Relaxed structures: amorphous SiO2/HfO2 with an oxide layer of 50% Gd and 50% Po

Each slab has the added oxide between SiO2 below and HfO2 above. Learned potentials melted, quenched and relaxed it. DFT then relaxed only its middle, for up to 12 steps.

A slab (Gd4Hf24O110Po4Si24), relaxed in r2SCAN:
166
Lattice="10.5 0 0 0 10.5 0 0 0 30" pbc="T T F"
O 2.996 5.014 5.3
O 5.246 6.572 5.641
O 5.366 3.873 5.701
Si 4.455 5.193 6.003
O 7.318 8.254 6.236
O 0.257 4.085 6.265
O 7.016 1.911 6.44
Si 1.819 4.564 6.368
O 10.146 8.079 6.59
Si 5.887 7.631 6.726
O 3.101 0.407 6.821
O 2.465 3.141 6.889
Si 5.922 2.995 6.961
O 1.563 6.036 7.031
O 4.772 8.794 6.979
Si 8.675 8.676 7.073
O 8.685 10.321 7.122
O 2.119 8.527 7.408
Si 8.118 1.306 7.474
Si 0.922 7.451 7.47
Si 3.167 1.871 7.569
O 9.255 2.443 7.585
Si 3.418 9.474 7.554
O 4.739 2.2 7.717
Si 10.026 3.853 7.718
O 4.248 5.209 7.661
O 6.521 4.073 8.052
O 9.201 5.213 8.118
O 6.17 6.789 8.099
O 8.483 7.932 8.499
Si 5.619 5.339 8.571
O 7.323 1.287 8.889
O 0.644 3.569 8.872
O 2.486 1.594 9.025
Si 9.276 6.598 9.017
O 0.328 7.123 8.964
O 3.622 9.763 9.157
O 0.634 0.103 9.945
O 5.514 5.228 10.189
Si 1.873 1.094 10.381
Si 7.124 1.483 10.448
Si 0.776 3.771 10.479
O 6.167 2.737 10.586
O 8.869 6.603 10.6
O 3.016 7.307 10.573
O 1.767 5.005 10.693
O 8.661 1.55 11.027
O 9.806 4.047 11.089
Po 3.895 9.04 11.15
Po 9.533 10.187 11.099
O 1.319 2.408 11.165
O 6.439 0.221 11.26
Si 5.938 4.138 11.342
O 2.883 0.407 11.461
Si 2.065 6.361 11.53
O 0.666 7.208 11.721
O 7.363 4.469 12.026
Si 9.612 6.966 12.044
Si 8.911 4.281 12.416
O 4.827 3.942 12.485
O 0.164 0.113 12.652
O 9.104 8.333 12.74
Si 6.489 0.308 12.931
O 2.86 8.874 12.944
O 9.372 5.711 13.036
O 2.637 6.033 12.965
O 8.003 0.114 13.367
O 5.971 1.752 13.359
O 5.487 9.627 13.438
O 9.159 3.125 13.521
Si 4.858 2.886 13.757
Gd 2.249 0.376 13.858
O 3.468 2.175 14.047
Hf 9.598 9.757 14.267
O 0.978 3.775 14.621
Gd 2.476 7.357 14.604
Si 10.163 2.812 14.745
O 0.807 8.992 14.914
O 0.104 1.24 14.957
O 5.644 3.636 14.996
O 4.684 7.54 15.015
Si 5.094 9.105 14.975
O 3.697 9.866 15.443
O 3.205 4.938 15.658
O 9.614 7.085 15.859
O 6.333 9.507 15.906
Si 1.9 4.026 15.97
O 8.947 9.865 16.143
O 9.504 3.169 16.205
Po 5.299 5.237 16.207
O 7.512 5.13 16.654
O 1.895 2.616 16.78
O 1.03 5.073 16.909
Hf 9.502 5.46 16.978
O 1.94 7.67 17.026
Hf 10.338 8.51 16.993
Hf 0.33 1.523 17.404
O 1.053 10.214 17.379
Gd 7.45 3.033 17.567
Hf 7.32 10.019 17.567
O 5.273 3.816 17.669
Gd 3.239 9.589 17.657
O 6.212 1.177 17.974
O 8.926 1.226 18.173
O 4.216 6.008 18.257
O 10.173 6.914 18.424
O 8.819 8.939 18.425
O 5.532 9.192 18.467
O 9.25 4.183 18.556
Po 2.189 6.39 18.622
O 3.504 0.716 19.131
O 0.824 1.469 19.397
O 3.108 8.077 19.36
O 2.858 3.674 19.525
Hf 4.808 4.255 19.619
O 6.837 3.774 19.741
Hf 5.504 0.618 19.828
O 7.093 7.25 19.868
O 7.409 0.099 19.991
Hf 5.149 7.772 19.979
Hf 8.949 7.745 20.116
Hf 9.252 0.712 20.179
Hf 2.568 1.932 20.303
Hf 8.623 4.281 20.399
O 4.728 2.359 20.716
O 4.774 5.909 20.765
O 9.654 5.973 20.817
O 9.93 9.445 20.806
O 9.537 2.579 20.86
O 4.925 9.514 20.897
O 8.557 0.773 22.448
O 8.558 4.25 22.449
O 8.571 7.762 22.444
O 3.307 0.773 22.459
O 3.308 4.252 22.457
O 3.32 7.761 22.454
O 0.598 7.76 22.645
O 5.846 7.761 22.642
O 0.588 0.764 22.655
O 5.835 0.763 22.654
O 0.588 4.257 22.655
O 5.837 4.257 22.654
Hf 4.719 2.511 22.945
Hf 9.971 2.509 22.938
Hf 4.732 6.01 22.936
Hf 9.984 6.008 22.931
Hf 4.731 9.511 22.938
Hf 9.984 9.51 22.93
Hf 2.061 0.761 24.046
Hf 7.314 0.762 24.037
Hf 2.063 4.256 24.044
Hf 7.314 4.257 24.038
Hf 2.069 7.759 24.038
Hf 7.321 7.76 24.03
O 3.357 2.512 24.426
O 8.608 2.511 24.417
O 3.365 6.009 24.409
O 8.616 6.009 24.4
O 3.365 9.512 24.41
O 8.616 9.513 24.399
O 0.914 2.509 24.468
O 6.166 2.511 24.466
O 0.924 6.013 24.462
O 6.176 6.014 24.458
O 0.924 9.507 24.461
O 6.177 9.508 24.46

A slab (Gd4Hf24O110Po4Si24), relaxed in r2SCAN:
166
Lattice="10.5 0 0 0 10.5 0 0 0 30" pbc="T T F"
O 10.183 8.895 5.458
O 0.717 1.18 5.682
O 9.416 6.224 5.73
O 10.373 3.712 5.807
O 7.665 4.291 6.079
O 4.187 0.811 6.176
O 5.076 3.48 6.221
Si 9.2 7.764 6.224
Si 0.645 10.102 6.154
O 7.568 8.087 6.278
O 2.205 9.547 6.309
O 2.51 2.918 6.358
Si 9.216 4.729 6.383
Si 0.905 2.618 6.484
O 4.89 8.663 6.631
Si 3.995 2.358 6.75
Si 6.223 4.49 6.827
O 5.842 6.102 6.789
Si 3.746 9.859 6.85
Si 6.169 7.696 7.087
O 10.27 10.38 7.487
O 9.73 7.758 7.759
O 9.373 4.705 8.014
O 0.59 2.769 8.104
O 4.166 2.169 8.371
O 6.368 3.982 8.355
Si 9.988 9.17 8.501
O 3.679 10.112 8.47
O 6.127 0.39 8.652
O 6.428 7.874 8.711
Si 10.389 3.931 9.026
Si 4.596 0.791 9.133
O 0.977 9.071 9.121
O 8.571 9.499 9.178
Si 7.257 10.268 9.754
Si 6.073 4.517 9.896
O 0.954 4.732 9.922
O 9.402 3.168 10.05
Si 7.123 7.524 10.117
O 6.579 6.002 10.347
O 8.694 7.178 10.439
O 7.878 1.047 10.511
O 4.538 4.591 10.46
O 4.561 0.814 10.729
Si 1.244 9.375 10.739
O 6.878 3.471 10.834
O 6.763 9.02 10.775
Si 8.213 2.554 10.959
O 2.631 8.571 11.016
O 1.083 0.361 11.311
Si 1.039 4.783 11.534
O 0.104 8.535 11.564
Si 9.612 7.329 11.759
Si 4.125 5.282 11.898
O 4.491 6.889 11.948
O 2.486 5.349 12.002
O 10.478 5.951 12.068
Si 4.758 0.512 12.319
Si 3.54 8.165 12.281
O 8.736 2.651 12.472
O 0.823 3.549 12.528
O 4.32 9.498 12.706
O 6.319 0.591 12.766
Gd 0.111 1.454 12.992
O 8.633 7.548 13.01
O 3.939 1.627 13.124
O 4.738 4.456 13.132
Po 7.77 4.721 13.51
O 2.629 7.697 13.568
O 8.579 0.505 14.136
Si 6.973 0.168 14.206
O 0.947 9.635 14.272
Gd 1.206 5.381 14.398
Si 7.815 7.705 14.434
O 6.898 9.034 14.415
Hf 4.487 2.911 14.516
O 6.895 6.357 14.492
O 6.804 3.349 14.555
O 9.429 5.034 14.652
Si 1.987 8.528 14.849
O 2.738 3.922 14.994
O 6.01 0.927 15.326
O 0.352 1.749 15.376
O 8.943 7.701 15.613
O 1.301 7.238 15.656
O 3.337 1.649 15.831
Po 9.883 10.282 15.841
O 3.083 8.99 15.96
Hf 1.798 2.776 16.371
O 5.179 3.409 16.439
O 0.666 4.618 16.55
Po 7.088 2.779 16.722
Hf 9.474 6.036 16.726
O 7.89 4.746 16.949
O 8.124 10.237 16.96
Gd 4.359 0.137 17.074
O 0.773 9.483 17.242
Hf 2.171 7.87 17.712
O 0.367 6.754 18.124
O 2.485 3.405 18.188
Gd 4.439 4.621 18.242
O 4.191 8.572 18.207
O 2.823 6.08 18.311
O 8.518 6.778 18.346
O 6.245 1.083 18.399
O 2.571 0.808 18.512
O 6.44 3.579 18.593
O 9.733 1.273 18.688
O 9.667 4.326 18.916
Hf 1.146 4.927 18.92
Hf 7.976 10.351 18.918
Hf 0.815 10.288 19.122
Hf 7.708 5.106 19.186
O 5.716 6.16 19.333
O 6.754 8.89 19.439
O 1.716 8.592 19.498
O 9.558 9.241 19.623
Hf 9.812 7.292 20.01
Po 5.104 8.015 19.962
Hf 2.793 2.126 20.125
O 4.379 3.419 20.079
Hf 6.131 2.228 20.204
Hf 9.688 2.615 20.247
O 1.109 3.39 20.296
O 7.882 3.518 20.536
O 7.899 0.993 20.612
O 0.823 6.062 20.579
O 1.047 0.933 20.719
O 4.51 0.95 20.655
O 8.228 6.253 20.724
O 2.756 2.131 22.288
O 6.255 2.129 22.289
O 9.761 2.133 22.29
O 2.754 7.381 22.287
O 6.258 7.377 22.285
O 9.766 7.383 22.288
O 2.752 4.853 22.485
O 6.254 4.851 22.482
O 9.756 4.854 22.481
O 2.757 10.104 22.488
O 6.255 10.101 22.482
O 9.758 10.104 22.487
Hf 1.007 0.719 22.774
Hf 4.505 0.717 22.773
Hf 8.005 0.716 22.774
Hf 1.004 5.97 22.771
Hf 4.503 5.965 22.767
Hf 8.004 5.966 22.769
Hf 2.751 3.381 23.874
Hf 6.252 3.379 23.873
Hf 9.755 3.383 23.874
Hf 2.756 8.63 23.874
Hf 6.255 8.627 23.871
Hf 9.758 8.632 23.876
O 1.005 2.089 24.247
O 4.503 2.084 24.247
O 8.001 2.084 24.245
O 1.005 7.337 24.247
O 4.507 7.332 24.24
O 8.006 7.334 24.24
O 1.001 4.531 24.3
O 4.504 4.525 24.295
O 8.004 4.527 24.296
O 1.008 9.779 24.304
O 4.507 9.774 24.299
O 8.004 9.776 24.299

A slab (Gd4Hf24O110Po4Si24), relaxed in r2SCAN:
166
Lattice="10.5 0 0 0 10.5 0 0 0 29" pbc="T T F"
O 1.71 0.561 5.056
O 2.025 3.406 5.184
O 2.77 6.049 5.446
O 9.518 6.581 5.436
O 8.828 3.955 5.495
O 10.242 9.147 5.53
O 4.935 7.755 5.559
O 2.35 8.626 5.564
Si 1.447 2 5.777
O 10.325 1.927 5.9
Si 1.227 9.735 5.899
O 7.623 1.511 6.005
Si 3.375 7.465 6.014
O 7.717 8.217 6.11
Si 2.111 4.739 6.16
Si 9.323 7.994 6.218
Si 8.882 2.516 6.272
Si 9.522 5.212 6.278
Si 6.15 8.318 6.53
O 5.924 9.937 6.623
O 0.576 4.932 6.658
Si 6.875 0.625 7.171
O 2.175 1.933 7.234
O 3.033 4.495 7.455
O 1.116 10.161 7.489
O 8.635 5.38 7.646
O 3.365 7.484 7.64
O 9.944 7.774 7.724
O 8.842 2.826 7.869
O 5.944 7.46 7.91
O 8.086 10.448 8.016
O 5.98 1.523 8.163
Si 1.67 0.915 8.386
Si 8.258 4.146 8.621
Si 4.543 7.228 8.729
O 6.67 3.954 8.844
O 0.185 1.245 9.05
Si 3.418 4.441 9.029
Si 9.266 0.365 9.169
Si 5.759 2.696 9.22
O 4.233 3.076 9.207
O 2.923 0.649 9.348
O 4.407 5.706 9.274
Si 10.158 7.946 9.334
O 1.235 7.702 9.69
O 9.752 9.45 9.752
O 9.042 4.223 10.009
O 3.962 8.123 9.976
O 2.291 4.271 10.191
O 8.435 1.109 10.327
O 9.179 7.026 10.266
O 6.164 2.361 10.732
Si 2.476 8.106 10.69
Si 3.072 0.501 10.972
O 2.151 9.665 11.193
Si 7.51 1.83 11.412
Si 9.491 3.944 11.531
O 4.533 0.146 11.575
O 2.541 1.884 11.581
Si 2.028 3.444 11.606
O 0.417 3.253 11.682
Si 8.808 6.766 11.847
O 2.373 7.271 12.065
O 8.405 2.924 12.172
O 7.196 6.566 12.15
O 9.501 5.353 12.307
O 6.94 0.796 12.494
O 9.467 7.892 12.795
Si 5.422 0.281 12.943
O 2.589 4.146 12.92
Po 1.169 8.55 13.408
O 6.56 4.431 13.626
Si 6.538 6.064 13.595
O 5.933 9.433 13.677
O 4.805 1.365 13.962
O 5.04 6.552 14.037
O 2.676 9.886 14.056
Po 8.398 9.961 14.095
Gd 2.818 5.256 14.704
O 7.519 6.761 14.739
O 8.562 1.318 14.792
O 1.246 7.02 14.759
O 10.185 9.254 14.869
Po 6.39 3.237 15.255
Po 3.158 0.768 15.447
Gd 5.751 8.158 15.461
Gd 9.556 7.171 15.68
Gd 10.156 2.279 15.926
O 1.162 4.125 15.883
O 4.684 4.282 15.859
O 7.767 9.241 15.898
O 8.165 4.047 15.96
O 4.44 9.862 16.121
O 1.151 0.567 16.176
O 6.323 3.213 17.645
O 2.885 5.844 17.643
O 9.71 5.924 17.591
O 9.893 8.578 17.575
O 9.587 0.697 17.704
O 6.163 8.447 17.712
O 2.902 3.323 17.795
O 9.888 3.361 17.822
O 6.359 5.749 17.769
O 2.74 8.646 17.787
O 6.332 0.469 17.859
O 3.002 0.635 17.855
Hf 1.221 4.451 17.942
Hf 4.603 4.474 18.02
Hf 8.06 4.479 18.024
Hf 1.072 9.835 17.963
Hf 8.019 9.765 17.99
Hf 4.55 9.734 18.213
Hf 2.761 7.165 19.236
Hf 9.833 7.166 19.247
Hf 6.349 1.863 19.299
Hf 9.814 1.915 19.331
Hf 2.888 1.976 19.332
Hf 6.292 7.09 19.279
O 8.067 8.262 19.354
O 1.111 3.003 19.482
O 4.657 3.035 19.515
O 8.056 3.023 19.474
O 1.01 8.282 19.488
O 1.018 0.48 19.636
O 1.058 5.748 19.619
O 4.526 8.222 19.576
O 8.088 0.471 19.746
O 4.573 5.722 19.692
O 8.108 5.743 19.71
O 4.607 0.517 19.803
O 2.824 1.623 21.387
O 6.324 1.63 21.392
O 9.818 1.627 21.381
O 2.832 6.871 21.382
O 6.339 6.878 21.386
O 9.823 6.873 21.377
O 2.829 4.344 21.583
O 9.828 4.345 21.578
O 6.328 4.351 21.589
O 2.831 9.596 21.574
O 6.329 9.6 21.581
O 9.825 9.599 21.571
Hf 1.077 0.211 21.86
Hf 4.579 0.215 21.872
Hf 8.077 0.219 21.866
Hf 1.078 5.458 21.864
Hf 4.579 5.463 21.871
Hf 8.081 5.466 21.868
Hf 2.824 2.873 22.974
Hf 6.326 2.88 22.979
Hf 9.824 2.874 22.97
Hf 2.83 8.125 22.965
Hf 6.334 8.128 22.971
Hf 9.829 8.127 22.961
O 1.069 1.577 23.335
O 4.572 1.58 23.348
O 8.077 1.585 23.344
O 1.078 6.83 23.33
O 4.584 6.831 23.341
O 8.088 6.834 23.343
O 1.076 4.021 23.398
O 4.573 4.024 23.403
O 8.078 4.028 23.399
O 1.08 9.272 23.385
O 4.579 9.272 23.395
O 8.082 9.278 23.392

A slab (Gd4Hf24O110Po4Si24), relaxed in r2SCAN:
166
Lattice="10.5 0 0 0 10.5 0 0 0 30" pbc="T T F"
O 8.546 9.016 5.395
O 9.991 1.163 5.592
O 8.214 6.169 5.625
O 1.482 3.083 6.021
O 9.409 3.753 6.038
Si 9.007 10.452 6.147
O 6.736 4.058 6.221
Si 7.879 7.685 6.159
O 2.165 5.665 6.304
O 6.249 7.796 6.314
O 7.59 0.715 6.364
Si 10.462 2.546 6.381
Si 8.198 4.75 6.468
O 4.088 3.887 6.641
O 3.49 7.952 6.607
Si 2.477 4.132 6.789
O 5.176 10.099 6.83
Si 4.969 8.501 7.052
Si 2.273 7.023 7.202
Si 5.566 3.624 7.269
O 0.841 7.789 7.251
Si 6.334 0.602 7.382
O 9.816 9.944 7.472
O 5.664 2.043 7.582
O 8.616 7.689 7.596
O 10.492 2.224 7.964
Si 10.016 8.405 7.973
O 8.33 4.993 8.085
O 2.137 4.033 8.373
O 4.992 8.235 8.641
O 6.987 0.029 8.747
O 5.89 4.426 8.668
O 2.608 6.528 8.727
Si 7.31 4.896 9.349
Si 0.104 1.598 9.418
Si 1.918 5.233 9.416
O 10.175 8.238 9.546
O 1.366 0.592 9.572
O 9.242 0.862 9.726
O 0.345 5.337 9.815
Si 4.377 8.657 10.132
Si 7.781 0.341 10.152
O 2.738 8.878 10.152
O 6.755 6.103 10.264
O 8.404 4.202 10.447
O 0.232 2.809 10.481
O 2.846 4.881 10.649
O 4.899 10.119 10.712
Si 10.039 4.253 10.757
Si 1.808 10.08 10.771
O 8.214 9.441 10.926
O 4.186 2.391 11.004
Si 9.65 8.664 11.014
O 7.123 1.431 11.101
O 4.759 7.433 11.175
Si 5.75 6.194 11.54
O 0.419 9.617 11.509
Si 3.603 3.819 11.559
Si 4.267 0.828 11.688
O 5.025 4.682 11.841
O 2.709 0.374 11.851
O 9.56 7.43 12.03
O 10.484 4.538 12.292
Gd 6.465 2.733 12.688
O 2.578 3.561 12.765
O 6.634 6.327 12.87
O 5.064 1.125 13.037
Si 1.031 3.784 13.348
Po 9.666 0.724 13.678
O 0.46 2.309 13.681
O 8.257 2.498 13.874
Po 10.03 7.343 14.1
O 0.872 10.301 14.196
O 8.854 8.918 14.384
Si 6.896 5.938 14.452
O 1.177 4.705 14.635
O 6.475 4.345 14.722
O 8.546 6.031 14.703
O 6.037 6.89 15.366
O 8.995 0.817 15.702
Hf 8.195 2.988 15.835
O 0.724 8.227 15.927
Hf 1.591 10.115 15.998
O 3.473 9.692 16.195
O 6.243 9.785 16.378
O 6.571 2.225 16.524
O 4.005 2.893 16.485
Gd 1.949 3.993 16.578
O 1.514 1.562 16.699
Po 8.157 9.54 16.709
Gd 4.703 7.726 16.834
O 9.855 3.509 16.858
Hf 5.512 4.146 16.878
Gd 4.778 0.891 17.022
O 4.098 5.483 17.033
O 7.561 4.659 17.063
O 0.669 5.822 17.258
Hf 9.332 5.208 17.831
Hf 0.842 7.699 17.91
O 0.786 9.869 17.915
O 6.305 7.597 18.299
O 2.835 7.682 18.339
O 8.351 0.198 18.36
O 9.27 7.324 18.376
Hf 1.22 1.24 18.614
O 1.514 3.423 18.807
O 3.1 0.751 18.854
O 5.714 3.427 18.889
O 5.681 0.71 19.185
O 9.717 4.938 19.741
Si 6.056 2.151 19.856
O 0.85 7.285 19.941
O 10.191 1.791 19.985
Hf 6.161 7.439 20.178
Hf 8.67 0.266 20.293
Po 3.669 4.034 20.313
O 4.554 6.088 20.329
Hf 2.882 7.486 20.308
O 4.65 8.8 20.293
Hf 9.409 7.475 20.446
Hf 3.989 0.152 20.501
Hf 0.423 3.611 20.495
O 9.958 9.353 20.5
O 7.429 2.032 20.724
O 7.614 6.223 20.817
O 7.438 9.073 20.844
O 2.089 5.383 20.899
O 2.362 9.374 20.932
O 4.819 2.207 20.95
O 2.156 2.423 20.965
O 3.55 0.463 22.514
O 8.802 0.465 22.522
O 3.548 3.967 22.515
O 8.799 3.968 22.522
O 3.55 7.466 22.514
O 8.801 7.464 22.521
O 1.022 0.47 22.713
O 6.274 0.472 22.713
O 1.02 3.97 22.71
O 6.273 3.971 22.713
O 1.023 7.469 22.712
O 6.275 7.471 22.715
Hf 2.136 2.221 22.998
Hf 7.388 2.221 23.005
Hf 2.137 5.72 22.998
Hf 7.389 5.721 23.007
Hf 2.138 9.22 22.999
Hf 7.39 9.221 23.006
Hf 4.801 0.469 24.099
Hf 10.054 0.469 24.105
Hf 4.801 3.97 24.099
Hf 10.054 3.969 24.104
Hf 4.801 7.47 24.1
Hf 10.053 7.469 24.104
O 0.699 2.221 24.526
O 3.506 2.218 24.469
O 5.947 2.22 24.527
O 8.758 2.221 24.478
O 0.701 5.719 24.525
O 3.508 5.721 24.47
O 5.948 5.72 24.527
O 8.759 5.721 24.48
O 0.7 9.221 24.525
O 3.508 9.218 24.471
O 5.948 9.222 24.526
O 8.76 9.217 24.479

A slab (Gd4Hf24O110Po4Si24), relaxed in r2SCAN:
166
Lattice="10.5 0 0 0 10.5 0 0 0 30" pbc="T T F"
O 1.194 2.421 5.341
O 9.444 0.815 5.701
O 1.853 4.984 5.724
O 3.773 2.955 5.767
O 1.628 7.661 5.819
O 3.962 6.274 6.045
O 5.391 8.342 5.975
O 7.312 9.922 6
O 5.031 0.62 6.115
Si 2.246 3.444 6.059
O 1.341 10.381 6.12
Si 0.433 1.247 6.163
O 9.752 8.802 6.29
Si 2.404 6.354 6.414
O 6.418 5.698 6.546
Si 0.856 8.887 6.558
Si 5.823 9.786 6.589
Si 8.786 10.09 6.553
Si 4.861 2.137 6.674
O 6.269 3.005 6.686
Si 5.295 6.881 6.689
Si 6.443 4.4 7.538
O 0.125 1.775 7.667
O 2.088 3.343 7.658
O 2.34 6.485 8.043
O 4.353 1.982 8.225
O 1.108 8.76 8.155
O 5.719 9.681 8.217
O 8.699 10.322 8.168
O 5.27 7.155 8.291
O 5.158 4.375 8.534
Si 0.986 2.712 8.647
O 7.704 4.504 8.569
Si 1.553 7.498 9.057
Si 5.941 8.342 9.146
O 0.121 3.906 9.294
Si 4.685 3.075 9.367
O 7.556 8.395 9.542
Si 8.967 4.112 9.606
Si 8.403 9.83 9.65
O 0.306 6.831 9.795
O 1.111 1.645 9.938
O 8.469 2.688 10.175
O 2.648 7.955 10.192
O 5.872 2.506 10.27
O 3.448 3.421 10.331
O 9.865 9.977 10.314
O 7.368 0.319 10.409
O 5.26 8.37 10.607
O 8.959 5.285 10.722
Si 7.23 1.878 10.826
Si 0.243 0.688 10.977
Si 10.033 6.439 11.178
Si 3.814 7.999 11.318
O 9.242 7.713 11.776
O 1.344 10.342 11.841
Si 3.311 2.997 11.903
O 3.562 1.372 11.989
O 9.792 1.427 12.052
O 4.092 6.733 12.223
O 7.079 1.97 12.442
O 1.812 3.373 12.351
O 0.519 6.002 12.386
O 3.592 9.244 12.362
Si 2.757 0.101 12.549
Gd 7.361 7.825 12.78
O 4.406 3.665 12.874
O 7.892 9.784 13.353
Po 8.454 1.171 13.693
Po 0.821 4.234 13.939
Gd 4.192 5.538 14.023
O 2.513 0.346 14.148
Gd 0.288 7.703 14.068
O 6.484 6.06 14.202
O 8.823 6.832 14.204
O 8.654 4.13 14.26
O 0.354 1.985 14.601
O 1.842 6.165 14.607
Si 7.987 5.509 14.721
Po 4.881 2.248 14.91
Si 1.218 0.694 15.091
O 0.228 9.885 15.132
O 6.718 1.408 15.196
O 2.546 3.849 15.167
O 5.47 4.009 15.58
O 4.032 6.17 16.238
O 0.031 7.562 16.315
O 0.198 4.813 16.375
O 7.926 5.639 16.388
O 1.702 1.023 16.588
O 7.799 9.47 16.594
Hf 2.221 5.426 16.669
O 4.52 1.583 16.813
Hf 5.866 5.615 16.906
Po 9.96 2.628 16.98
Hf 9.907 9.32 17.091
O 6.094 7.516 17.239
O 9.292 0.757 17.349
Gd 6.856 1.018 17.471
O 8.004 3.007 17.525
Hf 9.716 6.12 17.639
O 3.023 4.064 17.831
Si 7.211 8.508 17.763
Hf 2.831 2.139 17.875
O 8.666 7.862 18.231
O 1.196 6.04 18.433
O 0.767 2.52 18.616
O 0.625 9.332 18.631
O 6.129 5.181 18.79
O 6.505 9.539 18.836
O 6.049 2.365 19.073
O 9.072 4.993 19.072
Hf 7.62 3.69 19.452
O 3.328 1.657 19.65
O 3.711 6.647 19.734
O 3.467 9.411 20.008
O 8.839 2.342 20.188
Hf 2.079 5.66 20.23
Hf 1.572 9.268 20.32
Hf 5.314 9.321 20.549
Hf 0.198 2.327 20.609
Hf 4.834 2.445 20.648
Hf 5.208 5.742 20.564
O 3.779 4.27 20.693
O 1.366 7.408 21.027
O 6.115 7.535 21.047
O 1.029 0.555 21.062
O 5.864 0.614 21.11
O 1.069 4.05 21.051
O 6.379 4.005 21.094
O 5.016 2.294 22.724
O 10.266 2.296 22.722
O 5.015 5.797 22.723
O 10.265 5.798 22.721
O 5.015 9.295 22.721
O 10.265 9.298 22.721
O 2.294 2.288 22.919
O 7.544 2.29 22.919
O 2.294 5.787 22.918
O 7.544 5.788 22.92
O 2.293 9.289 22.918
O 7.543 9.289 22.918
Hf 1.18 0.539 23.207
Hf 6.43 0.538 23.206
Hf 1.181 4.038 23.206
Hf 6.431 4.04 23.208
Hf 1.181 7.539 23.204
Hf 6.431 7.539 23.207
Hf 3.766 2.288 24.308
Hf 9.017 2.289 24.308
Hf 3.766 5.788 24.308
Hf 9.017 5.789 24.306
Hf 3.767 9.287 24.306
Hf 9.017 9.289 24.307
O 2.622 0.538 24.733
O 5.062 0.54 24.679
O 7.872 0.539 24.731
O 10.312 0.543 24.68
O 2.621 4.037 24.733
O 5.061 4.043 24.679
O 7.871 4.038 24.735
O 10.312 4.044 24.677
O 2.621 7.537 24.731
O 5.062 7.543 24.68
O 7.872 7.538 24.732
O 10.312 7.544 24.677
